Relaxed surfaces of IrCu6O8 (P2/m)

Miller indices refer to the conventional cell with roughly a = 6.1 Å, b = 2.8 Å, c = 11.4 Å, beta = 72.0°. A slab's termination, or an adsorbate's site, needn't be the most stable one. Unless it was free, the lattice is the bulk crystal's, which may come from another functional.

A (102) slab (12 Cu, 2 Ir and 16 O atoms, net moment 0.8 μB), relaxed in r2SCAN with the first 16 atoms held:
30
Lattice="2.7781 0 0 0 13.9103 0 0 0 23.6997" pbc="T T F"
O 0 1.76 6.024
Cu 1.389 2.911 6.53
Cu 0 0.24 7.029
O 0 4.086 7.039
O 0 12.408 7.566
O 0 6.763 7.917
Cu 1.389 7.916 8.413
O 0 1.018 8.747
Ir 0 5.024 8.707
Cu 1.389 12.015 8.733
O 0 9.035 8.91
Cu 1.389 2.143 9.187
O 0 3.322 9.762
O 0 11.636 9.897
O 0 5.727 10.621
Cu 0 9.895 10.579
Cu 1.389 6.938 11.082
O 0 8.179 11.537
Cu 0 4.03 11.618
O 0 2.307 12.311
O 0 10.412 12.513
O 0 4.827 13.328
Ir 0 8.575 13.436
Cu 1.389 2.03 13.496
Cu 1.389 11.281 13.467
Cu 1.389 5.876 13.958
O 0 7.014 14.519
O 0 11.997 14.464
Cu 0 13.761 14.6
O 0 1.638 14.657

A (102) slab (12 Cu, 2 Ir and 16 O atoms, net moment 0.8 μB), relaxed in r2SCAN with the first 16 atoms held:
30
Lattice="2.7781 0 0 0 13.9103 0 0 0 23.6997" pbc="T T F"
O 0 1.637 6.538
Cu 0 13.76 6.582
O 0 7.01 6.673
O 0 11.995 6.714
Cu 1.389 5.873 7.242
Cu 1.389 2.011 7.705
Ir 0 8.592 7.731
Cu 1.389 11.288 7.717
O 0 4.82 7.869
O 0 10.421 8.672
O 0 2.274 8.893
Cu 0 4.015 9.575
O 0 8.183 9.617
Cu 1.389 6.955 10.098
O 0 5.727 10.579
Cu 0 9.895 10.621
O 0 11.622 11.286
O 0 3.287 11.404
Cu 1.389 2.024 11.776
O 0 0.89 12.222
O 0 9.023 12.277
Cu 1.389 11.976 12.447
Ir 0 4.994 12.472
Cu 1.389 7.896 12.767
O 0 6.736 13.253
O 0 12.355 13.609
Cu 0 0.217 14.007
O 0 4.068 14.135
Cu 1.389 2.88 14.571
O 0 1.72 15.018

A (102) slab with H2O added as an adsorbate (36 Cu, 2 H, 6 Ir and 49 O atoms, net moment 3.5 μB), relaxed in r2SCAN with the first 48 atoms held:
93
Lattice="8.3343 0 0 0 13.9103 0 0 0 23.6997" pbc="T T F"
O 0 1.76 6.024
O 2.778 1.76 6.024
O 5.556 1.76 6.024
Cu 1.389 2.911 6.53
Cu 4.167 2.911 6.53
Cu 6.945 2.911 6.53
Cu 0 0.24 7.029
Cu 2.778 0.24 7.029
Cu 5.556 0.24 7.029
O 0 4.086 7.039
O 2.778 4.086 7.039
O 5.556 4.086 7.039
O 0 12.408 7.566
O 2.778 12.408 7.566
O 5.556 12.408 7.566
O 0 6.763 7.917
O 2.778 6.763 7.917
O 5.556 6.763 7.917
Cu 1.389 7.916 8.413
Cu 4.167 7.916 8.413
Cu 6.945 7.916 8.413
O 0 1.018 8.747
O 2.778 1.018 8.747
O 5.556 1.018 8.747
Ir 0 5.024 8.707
Ir 2.778 5.024 8.707
Ir 5.556 5.024 8.707
Cu 1.389 12.015 8.733
Cu 4.167 12.015 8.733
Cu 6.945 12.015 8.733
O 0 9.035 8.91
O 2.778 9.035 8.91
O 5.556 9.035 8.91
Cu 1.389 2.143 9.187
Cu 4.167 2.143 9.187
Cu 6.945 2.143 9.187
O 0 3.322 9.762
O 2.778 3.322 9.762
O 5.556 3.322 9.762
O 0 11.636 9.897
O 2.778 11.636 9.897
O 5.556 11.636 9.897
O 0 5.727 10.621
O 2.778 5.727 10.621
O 5.556 5.727 10.621
Cu 0 9.895 10.579
Cu 2.778 9.895 10.579
Cu 5.556 9.895 10.579
Cu 1.386 6.935 11.105
Cu 4.167 6.941 11.083
Cu 6.95 6.936 11.103
O 2.772 8.182 11.54
O 5.56 8.179 11.543
Cu 0 4.032 11.608
Cu 2.78 4.037 11.614
Cu 5.555 4.037 11.613
O 0.002 8.14 11.61
O 2.775 2.317 12.317
O 5.556 2.317 12.318
O 8.332 2.308 12.314
O 2.799 10.457 12.479
O 5.537 10.46 12.481
O 8.329 10.484 12.489
O 0.002 4.834 13.316
O 2.777 4.838 13.324
O 5.56 4.834 13.325
Ir 2.818 8.634 13.421
Ir 5.526 8.637 13.422
Cu 1.402 11.346 13.431
Cu 4.166 11.323 13.447
Cu 6.93 11.355 13.431
Cu 1.385 2.035 13.501
Cu 4.165 2.049 13.503
Cu 6.945 2.036 13.501
Ir 8.322 8.715 13.488
Cu 1.385 5.917 13.891
Cu 4.17 5.901 13.926
Cu 6.951 5.913 13.894
O 0 7.038 14.459
O 2.778 7.047 14.474
O 5.561 7.045 14.468
O 0.001 11.974 14.545
O 2.793 12.015 14.473
O 5.538 12.023 14.467
Cu 2.79 13.781 14.612
Cu 5.539 13.787 14.611
O 8.333 1.635 14.662
O 2.774 1.658 14.665
O 5.556 1.663 14.666
Cu 0.001 13.758 14.663
O 8.227 9.558 15.44
H 0.002 10.558 15.374
H 0.552 9.191 16.04

A (102) slab with NH3 added as an adsorbate (36 Cu, 3 H, 6 Ir, 1 N and 48 O atoms, net moment 3.5 μB), relaxed in r2SCAN with the first 48 atoms held:
94
Lattice="8.3343 0 0 0 13.9103 0 0 0 23.6997" pbc="T T F"
O 0 1.76 6.024
O 2.778 1.76 6.024
O 5.556 1.76 6.024
Cu 1.389 2.911 6.53
Cu 4.167 2.911 6.53
Cu 6.945 2.911 6.53
Cu 0 0.24 7.029
Cu 2.778 0.24 7.029
Cu 5.556 0.24 7.029
O 0 4.086 7.039
O 2.778 4.086 7.039
O 5.556 4.086 7.039
O 0 12.408 7.566
O 2.778 12.408 7.566
O 5.556 12.408 7.566
O 0 6.763 7.917
O 2.778 6.763 7.917
O 5.556 6.763 7.917
Cu 1.389 7.916 8.413
Cu 4.167 7.916 8.413
Cu 6.945 7.916 8.413
O 0 1.018 8.747
O 2.778 1.018 8.747
O 5.556 1.018 8.747
Ir 0 5.024 8.707
Ir 2.778 5.024 8.707
Ir 5.556 5.024 8.707
Cu 1.389 12.015 8.733
Cu 4.167 12.015 8.733
Cu 6.945 12.015 8.733
O 0 9.035 8.91
O 2.778 9.035 8.91
O 5.556 9.035 8.91
Cu 1.389 2.143 9.187
Cu 4.167 2.143 9.187
Cu 6.945 2.143 9.187
O 0 3.322 9.762
O 2.778 3.322 9.762
O 5.556 3.322 9.762
O 0 11.636 9.897
O 2.778 11.636 9.897
O 5.556 11.636 9.897
O 0 5.727 10.621
O 2.778 5.727 10.621
O 5.556 5.727 10.621
Cu 0 9.895 10.579
Cu 2.778 9.895 10.579
Cu 5.556 9.895 10.579
Cu 1.383 6.94 11.097
Cu 4.167 6.943 11.081
Cu 6.951 6.94 11.097
O 2.772 8.183 11.537
O 5.562 8.183 11.537
Cu 0 4.033 11.602
Cu 2.781 4.037 11.612
Cu 5.553 4.037 11.612
O 0 8.146 11.593
O 0 2.316 12.316
O 2.778 2.315 12.315
O 5.556 2.315 12.315
O 2.794 10.449 12.488
O 5.54 10.449 12.488
O 0 10.472 12.505
O 0 4.832 13.309
O 2.778 4.833 13.324
O 5.557 4.833 13.324
Ir 2.821 8.622 13.422
Ir 5.514 8.622 13.422
Cu 1.402 11.359 13.419
Cu 6.933 11.359 13.419
Cu 1.389 2.063 13.506
Cu 4.167 2.058 13.504
Cu 6.945 2.063 13.506
Ir 0 8.708 13.514
Cu 4.167 11.324 13.45
Cu 1.386 5.907 13.893
Cu 4.167 5.895 13.941
Cu 6.949 5.907 13.893
O 0 7.016 14.466
O 2.773 7.043 14.487
O 5.561 7.043 14.487
O 2.783 12.034 14.461
O 5.551 12.034 14.461
O 0 12.057 14.46
Cu 0 13.824 14.621
Cu 2.782 13.801 14.609
Cu 5.552 13.801 14.609
O 0 1.699 14.678
O 2.778 1.678 14.671
O 5.556 1.678 14.671
N 0 9.442 15.49
H 0 10.471 15.515
H 0.816 9.095 15.985
H 7.518 9.095 15.985
